Relaxed structures: Fm-3m AgBr(100) on Pm-3m BaZrO3(100)

1 cell of AgBr(100) on 1 of BaZrO3(100), with [01-1] along [010]; the film is strained by +3.4% and +3.4% in the plane and −2.8% along its normal. The learned potential PET-MAD placed the film on the substrate, for up to three pairs of terminations. DFT then relaxed up to 6 Å on each side of the interface, with the rest of the substrate held and the rest of the film rigid, and the same atoms of each slab alone.

The interface (8 Ag, 5 Ba, 8 Br, 15 O and 5 Zr atoms), relaxed in r2SCAN+rVV10:
41
Lattice="4.1947 0 0 0 4.1947 0 0 0 56" pbc="T T F"
O 0.002 2.095 7.421
Zr 2.095 2.093 7.449
O 2.101 4.192 7.422
O 2.1 2.096 9.431
Ba 4.193 4.192 9.356
O 0.001 2.095 11.542
O 2.1 4.194 11.543
Zr 2.095 2.096 11.551
Ba 0 0 13.626
O 2.097 2.097 13.626
O 2.097 0 15.724
O 0 2.097 15.724
Zr 2.097 2.097 15.724
Ba 0 0 17.821
O 2.097 2.097 17.821
O 2.097 0 19.918
O 0 2.097 19.918
Zr 2.097 2.097 19.918
Ba 0 0.003 21.988
O 2.098 2.096 22.01
O 2.097 0.001 24.096
O 0.001 2.099 24.096
Zr 2.097 2.1 24.135
Ba 4.192 0.008 26.034
O 2.1 2.089 26.204
Ag 2.102 2.089 28.558
Br 0.007 4.162 29.119
Br 2.101 2.128 31.659
Ag 0.002 0.171 31.84
Ag 2.103 1.899 34.517
Br 0.006 3.996 34.517
Br 2.103 1.899 37.307
Ag 0.006 3.996 37.307
Ag 2.103 1.899 40.097
Br 0.006 3.996 40.097
Br 2.103 1.899 42.887
Ag 0.006 3.996 42.887
Br 0.012 4.008 45.625
Ag 2.119 1.913 45.785
Ag 0.012 4.008 48.355
Br 2.103 1.911 48.584

The strained slab of Fm-3m AgBr(100) alone (8 Ag and 8 Br atoms), relaxed in r2SCAN+rVV10:
16
Lattice="4.1947 0 0 0 4.1947 0 0 0 33.6" pbc="T T F"
Br 4.16 0.396 6.927
Ag 2.053 2.945 7.458
Ag 0.012 3.901 9.683
Br 2.108 1.788 9.896
Ag 2.103 1.865 12.622
Br 0.006 3.962 12.622
Br 2.103 1.865 15.412
Ag 0.006 3.962 15.412
Ag 2.103 1.865 18.202
Br 0.006 3.962 18.202
Br 2.103 1.865 20.992
Ag 0.006 3.962 20.992
Br 0.012 3.974 23.73
Ag 2.119 1.879 23.89
Ag 0.012 3.974 26.46
Br 2.103 1.877 26.689

The interface (8 Ag, 5 Ba, 8 Br, 15 O and 5 Zr atoms), relaxed in r2SCAN+rVV10:
41
Lattice="4.1947 0 0 0 4.1947 0 0 0 56" pbc="T T F"
O 2.089 2.092 7.484
Ba 0.007 0.002 7.634
Zr 2.098 2.097 9.525
O 4.193 2.091 9.551
O 2.095 4.192 9.551
O 2.097 2.096 11.676
Ba 0 4.194 11.698
O 2.097 0 13.765
O 0 2.097 13.765
Zr 2.097 2.097 13.765
Ba 0 0 15.863
O 2.097 2.097 15.863
O 2.097 0 17.96
O 0 2.097 17.96
Zr 2.097 2.097 17.96
Ba 0 0 20.057
O 2.097 2.097 20.057
O 2.098 0 22.145
O 0.002 2.097 22.145
Zr 2.098 2.098 22.141
Ba 0.001 0.001 24.286
O 2.104 2.099 24.254
O 2.082 0.002 26.272
O 0.004 2.098 26.265
Zr 2.097 2.098 26.281
Ag 0.068 4.193 28.312
Br 2.202 2.108 29.064
Br 4.177 0.014 31.643
Ag 1.851 2.115 31.822
Ag 0.313 0.005 34.476
Br 2.41 2.102 34.476
Br 0.313 0.005 37.266
Ag 2.41 2.102 37.266
Ag 0.313 0.005 40.056
Br 2.41 2.102 40.056
Br 0.313 0.005 42.846
Ag 2.41 2.102 42.846
Br 2.416 2.114 45.584
Ag 0.328 0.019 45.744
Ag 2.416 2.114 48.314
Br 0.312 0.016 48.543
